Relaxed structures: NaAgSc2Te4

In NaAgSc2Te4, a fraction x of the Te atoms was replaced by Se. Every composition used one cell of 8 atoms with 4 of these sites, and the atoms and the lattice relaxed.

NaAgSc2Te4 (P4/mmm), relaxed in LDA (CP2K):
{"group": "P4/mmm", "cell": {"a": 5.844, "c": 5.827}, "sites": [["Ag", "1b", 0, 0, 0.5], ["Na", "1d", 0.5, 0.5, 0.5], ["Sc", "2f", 0, 0.5, 0], ["Te", "1a", 0, 0, 0], ["Te", "1c", 0.5, 0.5, 0], ["Te", "2e", 0, 0.5, 0.5]]}

NaAgSc2Te3Se (P4/mmm), unstable to distortion according to a learned potential, relaxed in PBE (VASP):
{"group": "P4/mmm", "cell": {"a": 5.899, "c": 5.895}, "sites": [["Ag", "1b", 0, 0, 0.5], ["Na", "1d", 0.5, 0.5, 0.5], ["Sc", "2f", 0, 0.5, 0], ["Se", "1c", 0.5, 0.5, 0], ["Te", "1a", 0, 0, 0], ["Te", "2e", 0, 0.5, 0.5]]}

NaAgSc2Te3Se (P4/mmm), unstable to distortion according to a learned potential, relaxed in PBEsol (GPAW):
{"group": "P4/mmm", "cell": {"a": 5.787, "c": 5.808}, "sites": [["Ag", "1b", 0, 0, 0.5], ["Na", "1d", 0.5, 0.5, 0.5], ["Sc", "2f", 0, 0.5, 0], ["Se", "1c", 0.5, 0.5, 0], ["Te", "1a", 0, 0, 0], ["Te", "2e", 0, 0.5, 0.5]]}

NaAgSc2Te3Se (P4/mmm), unstable to distortion according to a learned potential, relaxed in LDA (CP2K):
{"group": "P4/mmm", "cell": {"a": 5.735, "c": 5.781}, "sites": [["Ag", "1b", 0, 0, 0.5], ["Na", "1d", 0.5, 0.5, 0.5], ["Sc", "2f", 0, 0.5, 0], ["Se", "1c", 0.5, 0.5, 0], ["Te", "1a", 0, 0, 0], ["Te", "2e", 0, 0.5, 0.5]]}

NaAgSc2Te2Se2 (P4/mmm), relaxed in PBEsol (GPAW):
{"group": "P4/mmm", "cell": {"a": 5.631, "c": 5.827}, "sites": [["Ag", "1b", 0, 0, 0.5], ["Na", "1d", 0.5, 0.5, 0.5], ["Sc", "2f", 0, 0.5, 0], ["Se", "1a", 0, 0, 0], ["Se", "1c", 0.5, 0.5, 0], ["Te", "2e", 0, 0.5, 0.5]]}

NaAgSc2Te2Se2 (P4/mmm), relaxed in LDA (CP2K):
{"group": "P4/mmm", "cell": {"a": 5.585, "c": 5.779}, "sites": [["Ag", "1b", 0, 0, 0.5], ["Na", "1d", 0.5, 0.5, 0.5], ["Sc", "2f", 0, 0.5, 0], ["Se", "1a", 0, 0, 0], ["Se", "1c", 0.5, 0.5, 0], ["Te", "2e", 0, 0.5, 0.5]]}

NaAgSc2TeSe3 (Pmmm), unstable to distortion according to a learned potential, relaxed in PBE (VASP):
{"group": "Pmmm", "cell": {"a": 5.639, "b": 5.703, "c": 5.734}, "sites": [["Ag", "1c", 0, 0, 0.5], ["Na", "1h", 0.5, 0.5, 0.5], ["Sc", "1b", 0.5, 0, 0], ["Sc", "1e", 0, 0.5, 0], ["Se", "1a", 0, 0, 0], ["Se", "1f", 0.5, 0.5, 0], ["Se", "1g", 0, 0.5, 0.5], ["Te", "1d", 0.5, 0, 0.5]]}

NaAgSc2TeSe3 (Pmmm), unstable to distortion according to a learned potential, relaxed in PBEsol (GPAW):
{"group": "Pmmm", "cell": {"a": 5.542, "b": 5.598, "c": 5.648}, "sites": [["Ag", "1c", 0, 0, 0.5], ["Na", "1h", 0.5, 0.5, 0.5], ["Sc", "1b", 0.5, 0, 0], ["Sc", "1e", 0, 0.5, 0], ["Se", "1a", 0, 0, 0], ["Se", "1f", 0.5, 0.5, 0], ["Se", "1g", 0, 0.5, 0.5], ["Te", "1d", 0.5, 0, 0.5]]}

NaAgSc2TeSe3 (Pmmm), unstable to distortion according to a learned potential, relaxed in LDA (CP2K):
{"group": "Pmmm", "cell": {"a": 5.506, "b": 5.528, "c": 5.603}, "sites": [["Ag", "1c", 0, 0, 0.5], ["Na", "1h", 0.5, 0.5, 0.5], ["Sc", "1b", 0.5, 0, 0], ["Sc", "1e", 0, 0.5, 0], ["Se", "1a", 0, 0, 0], ["Se", "1f", 0.5, 0.5, 0], ["Se", "1g", 0, 0.5, 0.5], ["Te", "1d", 0.5, 0, 0.5]]}

NaAgSc2Se4 (P4/mmm), relaxed in PBE (VASP):
{"group": "P4/mmm", "cell": {"a": 5.614, "c": 5.517}, "sites": [["Ag", "1b", 0, 0, 0.5], ["Na", "1d", 0.5, 0.5, 0.5], ["Sc", "2f", 0, 0.5, 0], ["Se", "1a", 0, 0, 0], ["Se", "1c", 0.5, 0.5, 0], ["Se", "2e", 0, 0.5, 0.5]]}

NaAgSc2Se4 (P4/mmm), relaxed in PBEsol (GPAW):
{"group": "P4/mmm", "cell": {"a": 5.509, "c": 5.448}, "sites": [["Ag", "1b", 0, 0, 0.5], ["Na", "1d", 0.5, 0.5, 0.5], ["Sc", "2f", 0, 0.5, 0], ["Se", "1a", 0, 0, 0], ["Se", "1c", 0.5, 0.5, 0], ["Se", "2e", 0, 0.5, 0.5]]}

NaAgSc2Se4 (P4/mmm), relaxed in LDA (CP2K):
{"group": "P4/mmm", "cell": {"a": 5.447, "c": 5.407}, "sites": [["Ag", "1b", 0, 0, 0.5], ["Na", "1d", 0.5, 0.5, 0.5], ["Sc", "2f", 0, 0.5, 0], ["Se", "1a", 0, 0, 0], ["Se", "1c", 0.5, 0.5, 0], ["Se", "2e", 0, 0.5, 0.5]]}
